Relaxed structures: PdPbCl6

In PdPbCl6, every Cl atom was replaced by Br or I. Each began in the structure of PdPbCl6, and the atoms and the lattice relaxed within its symmetry.

PdPbCl6 (R-3m), unstable to distortion according to a learned potential, relaxed in rev-vdW-DF2 (Quantum ESPRESSO):
{"group": "R-3m", "cell": {"a": 10.078, "c": 7.297}, "sites": [["Cl", "18h", 0.1087, 0.2174, 0.6883], ["Pb", "3a", 0, 0, 0], ["Pd", "3b", 0, 0, 0.5]]}

PdPbCl6 (R-3m), unstable to distortion according to a learned potential, relaxed in BEEF-vdW (VASP) (doubtful: it relaxed to a cell whose proportions differ from the given one's by over 8%):
{"group": "R-3m", "cell": {"a": 10.733, "c": 7.341}, "sites": [["Cl", "18h", 0.1032, 0.2065, 0.6886], ["Pb", "3a", 0, 0, 0], ["Pd", "3b", 0, 0, 0.5]]}

PdPbCl6 (R-3m), unstable to distortion according to a learned potential, relaxed in LDA (SIESTA) (doubtful: it relaxed to a cell whose proportions differ from the given one's by over 8%):
{"group": "R-3m", "cell": {"a": 9.019, "c": 7.544}, "sites": [["Cl", "18h", 0.0978, 0.5489, 0.3495], ["Pb", "3a", 0, 0, 0], ["Pd", "3b", 0, 0, 0.5]]}

PdPbBr6 (R-3m), unstable to distortion according to a learned potential, relaxed in rev-vdW-DF2 (Quantum ESPRESSO):
{"group": "R-3m", "cell": {"a": 10.998, "c": 7.429}, "sites": [["Br", "18h", 0.1081, 0.2162, 0.6935], ["Pb", "3a", 0, 0, 0], ["Pd", "3b", 0, 0, 0.5]]}

PdPbBr6 (R-3m), unstable to distortion according to a learned potential, relaxed in BEEF-vdW (VASP):
{"group": "R-3m", "cell": {"a": 11.603, "c": 7.548}, "sites": [["Br", "18h", 0.1035, 0.2069, 0.694], ["Pb", "3a", 0, 0, 0], ["Pd", "3b", 0, 0, 0.5]]}

PdPbBr6 (R-3m), unstable to distortion according to a learned potential, relaxed in LDA (SIESTA):
{"group": "R-3m", "cell": {"a": 10.299, "c": 7.431}, "sites": [["Br", "18h", 0.1073, 0.5537, 0.3565], ["Pb", "3a", 0, 0, 0], ["Pd", "3b", 0, 0, 0.5]]}

PdPbI6 (R-3m), unstable to distortion according to a learned potential, relaxed in rev-vdW-DF2 (Quantum ESPRESSO):
{"group": "R-3m", "cell": {"a": 12.094, "c": 7.736}, "sites": [["I", "18h", 0.1081, 0.2162, 0.6983], ["Pb", "3a", 0, 0, 0], ["Pd", "3b", 0, 0, 0.5]]}

PdPbI6 (R-3m), unstable to distortion according to a learned potential, relaxed in BEEF-vdW (VASP):
{"group": "R-3m", "cell": {"a": 12.561, "c": 7.882}, "sites": [["I", "18h", 0.1054, 0.2108, 0.7005], ["Pb", "3a", 0, 0, 0], ["Pd", "3b", 0, 0, 0.5]]}

PdPbI6 (R-3m), unstable to distortion according to a learned potential, relaxed in LDA (SIESTA):
{"group": "R-3m", "cell": {"a": 11.685, "c": 7.626}, "sites": [["I", "18h", 0.1101, 0.2202, 0.6944], ["Pb", "3a", 0, 0, 0], ["Pd", "3b", 0, 0, 0.5]]}

PdPbBr6 (R-3m), held on the lattice of PdPbCl6, relaxed in r2SCAN+rVV10 (VASP):
{"group": "R-3m", "cell": {"a": 9.774, "c": 7.393}, "sites": [["Br", "18h", 0.0954, 0.5477, 0.3486], ["Pb", "3a", 0, 0, 0], ["Pd", "3b", 0, 0, 0.5]]}

PdPbBr6 (R-3m), held on the lattice of PdPbCl6, relaxed in rev-vdW-DF2 (Quantum ESPRESSO):
{"group": "R-3m", "cell": {"a": 10.089, "c": 7.296}, "sites": [["Br", "18h", 0.0989, 0.5494, 0.3513], ["Pb", "3a", 0, 0, 0], ["Pd", "3b", 0, 0, 0.5]]}

PdPbBr6 (R-3m), held on the lattice of PdPbCl6, relaxed in BEEF-vdW (VASP) (doubtful: it relaxed to a cell whose proportions differ from the given one's by over 8%):
{"group": "R-3m", "cell": {"a": 10.737, "c": 7.341}, "sites": [["Br", "18h", 0.1094, 0.5547, 0.3569], ["Pb", "3a", 0, 0, 0], ["Pd", "3b", 0, 0, 0.5]]}

PdPbBr6 (R-3m), held on the lattice of PdPbCl6, relaxed in LDA (SIESTA) (doubtful: it relaxed to a cell whose proportions differ from the given one's by over 8%):
{"group": "R-3m", "cell": {"a": 9.005, "c": 7.556}, "sites": [["Br", "18h", 0.0823, 0.5411, 0.3444], ["Pb", "3a", 0, 0, 0], ["Pd", "3b", 0, 0, 0.5]]}
